Relaxed point defects in RbYSe2 (R-3m)

Each is one defect in a periodic cell, named by the atoms that it adds and removes. Nearby atoms may have rearranged, and its site needn't be the most stable one. Unless it was free, the lattice is the bulk crystal's, which may come from another functional.

As in place of one Se atom (AsRb12Se23Y12, charge +1), relaxed in r2SCAN+rVV10:
48
Lattice="-8.4012 2.4252 -7.8953 -2.1003 -8.4882 -7.8953 -10.5015 1.2126 7.8953" pbc="T T T"
Se -12.19 -5.091 -12.841
Y -10.282 -3.278 -11.8
As -10.867 -5.848 -10.768
Se -6.377 -6.063 -10.285
Se -12.587 -2.317 -10.285
Se -8.274 -2.306 -10.221
Rb -16.806 -4.851 -7.902
Rb -4.173 -4.903 -7.899
Rb -12.658 -4.799 -7.943
Rb -8.453 -4.825 -7.925
Rb -10.51 -1.221 -7.905
Rb -8.372 2.389 -7.869
Se -12.691 -0.091 -5.567
Se -8.317 -7.268 -5.528
Se -14.722 -3.653 -5.522
Se -10.507 -3.669 -5.526
Se -6.261 -3.727 -5.513
Se -18.86 -3.551 -5.525
Se -8.436 -0.106 -5.541
Y -6.357 1.256 -4.064
Y -10.48 -6.069 -3.972
Y -12.644 -2.536 -3.957
Y -8.37 -2.489 -3.98
Y -16.769 -2.407 -3.958
Y -14.726 1.2 -3.962
Y -14.733 -6.059 -3.944
Y -4.225 -2.365 -3.948
Y -10.672 0.828 -3.923
Y -6.273 -6.088 -3.844
Se -12.604 -4.903 -2.38
Se -8.38 -4.889 -2.392
Se -14.675 -1.243 -2.392
Se -2.095 -1.187 -2.39
Se -6.345 -1.133 -2.414
Se -16.786 2.448 -2.391
Se -12.656 2.354 -2.397
Se -10.504 -1.39 -2.336
Rb -10.492 -3.678 0.01
Rb -6.365 -3.618 -0.036
Rb -16.721 -0.004 0.024
Rb -12.605 0.034 -0.018
Rb -4.169 -0.027 -0.012
Rb -8.43 0.071 -0.032
Se -12.595 -2.29 2.335
Se -8.42 -2.388 2.367
Se -14.717 1.249 2.372
Se -10.501 1.269 2.36
Y -10.455 -1.098 3.929

As in place of one Se atom (AsRb12Se23Y12, charge +3), loosely relaxed in r2SCAN+rVV10:
48
Lattice="-8.4012 2.4252 -7.8953 -2.1003 -8.4882 -7.8953 -10.5015 1.2126 7.8953" pbc="T T T"
Se -12.271 -4.957 -13.097
Y -10.477 -2.889 -11.739
As -10.525 -5.579 -11.452
Se -6.425 -6.131 -10.274
Se -12.671 -2.304 -10.217
Se -8.335 -2.276 -10.191
Rb -16.776 -4.879 -7.924
Rb -4.187 -4.917 -7.884
Rb -12.644 -4.778 -7.865
Rb -8.422 -4.82 -7.869
Rb -10.518 -1.208 -7.872
Se -12.694 -0.111 -5.574
Se -8.322 -7.295 -5.505
Se -10.524 -3.67 -5.51
Se -6.262 -3.726 -5.494
Se -14.807 -3.649 -5.461
Se -8.381 -0.141 -5.548
Se -19.231 -3.706 -5.166
Y -10.646 0.848 -4.091
Y -10.479 -6.07 -3.958
Y -8.406 -2.528 -3.973
Y -4.249 -2.348 -3.953
Y -6.178 0.923 -4.049
Y -14.694 -6.067 -3.91
Y -6.332 -6.066 -3.857
Y -12.64 -2.529 -3.933
Y -14.701 1.19 -3.942
Y -16.772 -2.401 -3.802
Se -12.462 2.359 -2.452
Se -12.601 -4.898 -2.363
Se -8.403 -4.895 -2.358
Se -10.479 -1.302 -2.372
Se -14.673 -1.244 -2.353
Se -6.346 -1.238 -2.357
Se -2.106 -1.22 -2.399
Se -16.735 2.434 -2.382
Rb -12.549 0.09 -0.091
Rb -10.533 -3.704 0.033
Rb -6.41 -3.656 0.033
Rb -16.715 -0.041 0.016
Rb -4.161 -0.045 0.002
Rb -18.872 3.537 -0.039
Rb -8.408 -0.036 0.061
Se -12.597 -2.137 2.255
Se -14.644 1.212 2.319
Se -8.432 -2.48 2.433
Se -10.488 1.284 2.367
Y -10.422 -1.053 3.942

As in place of one Se atom (AsRb12Se23Y12, charge +2, atomic moments summing to 0.5 μB), relaxed in r2SCAN+rVV10:
48
Lattice="-8.4012 2.4252 -7.8953 -2.1003 -8.4882 -7.8953 -10.5015 1.2126 7.8953" pbc="T T T"
Se -12.263 -5.043 -12.961
Y -10.299 -3.179 -11.864
As -11.016 -5.748 -10.952
Se -6.379 -6.079 -10.274
Se -12.567 -2.354 -10.288
Se -8.304 -2.308 -10.223
Rb -16.81 -4.845 -7.904
Rb -12.653 -4.79 -7.892
Rb -8.42 -4.812 -7.89
Rb -10.496 -1.202 -7.898
Se -12.744 -0.121 -5.607
Se -8.323 -7.274 -5.522
Se -14.747 -3.662 -5.51
Se -10.507 -3.65 -5.521
Se -6.262 -3.706 -5.501
Se -8.42 -0.05 -5.487
Se -18.927 -3.596 -5.444
Y -6.22 1.161 -4.071
Y -10.478 -6.063 -3.976
Y -12.662 -2.539 -3.952
Y -8.38 -2.485 -3.969
Y -10.746 0.794 -4.008
Y -14.738 1.193 -3.965
Y -14.702 -6.059 -3.928
Y -6.308 -6.062 -3.859
Y -16.777 -2.408 -3.93
Y -4.217 -2.376 -3.937
Se -12.598 -4.898 -2.377
Se -8.393 -4.88 -2.389
Se -10.513 -1.366 -2.352
Se -14.687 -1.236 -2.385
Se -2.093 -1.192 -2.39
Se -6.329 -1.146 -2.406
Se -16.767 2.449 -2.392
Se -12.592 2.364 -2.42
Rb -12.595 0.057 -0.05
Rb -14.678 -3.674 -0.005
Rb -10.498 -3.691 0.015
Rb -6.384 -3.647 -0.043
Rb -16.739 -0.004 0.02
Rb -8.425 0.015 0.004
Rb -4.165 -0.029 -0.004
Rb -18.86 3.595 0.007
Se -12.596 -2.224 2.3
Se -8.428 -2.414 2.381
Se -14.685 1.233 2.358
Se -10.495 1.272 2.36
Y -10.446 -1.084 3.937
